Relaxed structures: Im-3m Fe(111) on Fm-3m Cs2SnCl6(111)

3 cells of Fe(111) on 1 of Cs2SnCl6(111), with [11-2] along [10-1]; the film is strained by +4.0% and +4.0% in the plane and −4.4% along its normal. The learned potential PET-MAD placed the film on the substrate, for up to three pairs of terminations. DFT then relaxed up to 6 Å on each side of the interface, with the rest of the substrate held and the rest of the film rigid, and the same atoms of each slab alone.

The interface (Cl24Cs8Fe42Sn4), relaxed in r2SCAN+rVV10:
78
Lattice="7.2744 0 0 -3.6372 6.2998 0 0 0 48" pbc="T T F"
Cl 1.733 1.007 6.873
Cl 5.534 1.004 6.876
Cs -0.001 4.2 6.86
Cl 3.634 4.295 6.871
Sn 7.271 0.001 8.273
Cl -0.002 1.998 9.707
Cl -1.909 5.303 9.706
Cl 1.906 5.302 9.706
Cs 3.64 2.105 9.806
Cs 0 0 12.777
Cl 3.637 0.098 12.847
Cl 1.904 3.101 12.847
Cl 5.371 3.101 12.847
Sn 3.637 2.1 14.262
Cl 1.904 1.099 15.678
Cl 5.371 1.099 15.678
Cl 3.637 4.102 15.678
Cs 0 4.2 15.747
Cs 3.637 2.1 18.717
Cl 0 2.198 18.786
Cl -1.734 5.201 18.786
Cl 1.734 5.201 18.786
Sn 0 4.2 20.202
Cl -1.734 3.199 21.617
Cl 1.734 3.199 21.617
Cl 0 6.202 21.617
Cs 0 0 21.687
Cs 0.004 4.195 24.529
Cl 1.795 1.018 25.049
Cl 5.501 1.028 24.957
Cl 3.643 4.236 25.029
Sn 7.25 0.006 26.464
Cs 3.701 2.081 27.768
Cl 0.642 2.147 29.287
Cl -2.11 4.757 29.302
Cl 1.462 5.687 29.318
Fe -1.058 2.074 30.939
Fe 2.515 4.188 30.919
Fe -1.063 6.209 30.922
Fe 1.351 2.053 31.628
Fe -2.35 4.158 31.637
Fe 1.323 6.294 31.646
Fe 3.746 2.07 32.32
Fe 0.101 4.166 32.392
Fe -3.535 6.276 32.394
Fe -1.098 2.072 33.242
Fe 2.531 4.167 33.228
Fe -1.099 6.264 33.229
Fe 1.335 2.064 34.04
Fe -2.318 4.16 34.043
Fe 1.324 6.272 34.046
Fe 3.755 2.062 34.834
Fe 0.119 4.162 34.844
Fe -3.517 6.261 34.846
Fe -1.093 2.057 35.647
Fe 2.546 4.155 35.642
Fe -1.092 6.258 35.643
Fe 1.331 2.054 36.47
Fe -2.306 4.154 36.47
Fe 1.331 6.254 36.47
Fe 3.756 2.054 37.257
Fe 0.119 4.154 37.257
Fe -3.518 6.254 37.257
Fe -1.094 2.054 38.045
Fe 2.543 4.154 38.045
Fe -1.094 6.254 38.045
Fe 1.331 2.054 38.833
Fe -2.306 4.154 38.833
Fe 1.331 6.254 38.833
Fe 3.756 2.054 39.621
Fe 0.119 4.154 39.621
Fe -3.518 6.254 39.621
Fe -1.094 2.054 40.408
Fe 2.543 4.154 40.408
Fe -1.094 6.254 40.408
Fe 1.331 2.054 41.196
Fe -2.306 4.154 41.196
Fe 1.331 6.254 41.196

The strained slab of Im-3m Fe(111) alone (Fe42), relaxed in r2SCAN+rVV10:
42
Lattice="7.2744 0 0 -3.6372 6.2998 0 0 0 24" pbc="T T F"
Fe -1.11 2.056 6.881
Fe 2.527 4.156 6.881
Fe -1.11 6.256 6.881
Fe 1.339 2.058 7.625
Fe -2.298 4.158 7.625
Fe 1.339 6.258 7.625
Fe 3.768 2.059 8.226
Fe 0.131 4.159 8.226
Fe -3.506 6.259 8.226
Fe -1.084 2.06 9.153
Fe 2.553 4.16 9.153
Fe -1.084 6.26 9.153
Fe 1.341 2.06 9.98
Fe -2.296 4.16 9.98
Fe 1.341 6.26 9.98
Fe 3.761 2.06 10.746
Fe 0.124 4.16 10.746
Fe -3.513 6.26 10.746
Fe -1.092 2.06 11.57
Fe 2.545 4.16 11.57
Fe -1.092 6.26 11.57
Fe 1.334 2.059 12.394
Fe -2.303 4.159 12.394
Fe 1.334 6.259 12.394
Fe 3.759 2.059 13.182
Fe 0.121 4.159 13.182
Fe -3.516 6.259 13.182
Fe -1.091 2.059 13.969
Fe 2.546 4.159 13.969
Fe -1.091 6.259 13.969
Fe 1.334 2.059 14.757
Fe -2.303 4.159 14.757
Fe 1.334 6.259 14.757
Fe 3.759 2.059 15.545
Fe 0.121 4.159 15.545
Fe -3.516 6.259 15.545
Fe -1.091 2.059 16.332
Fe 2.546 4.159 16.332
Fe -1.091 6.259 16.332
Fe 1.334 2.059 17.12
Fe -2.303 4.159 17.12
Fe 1.334 6.259 17.12
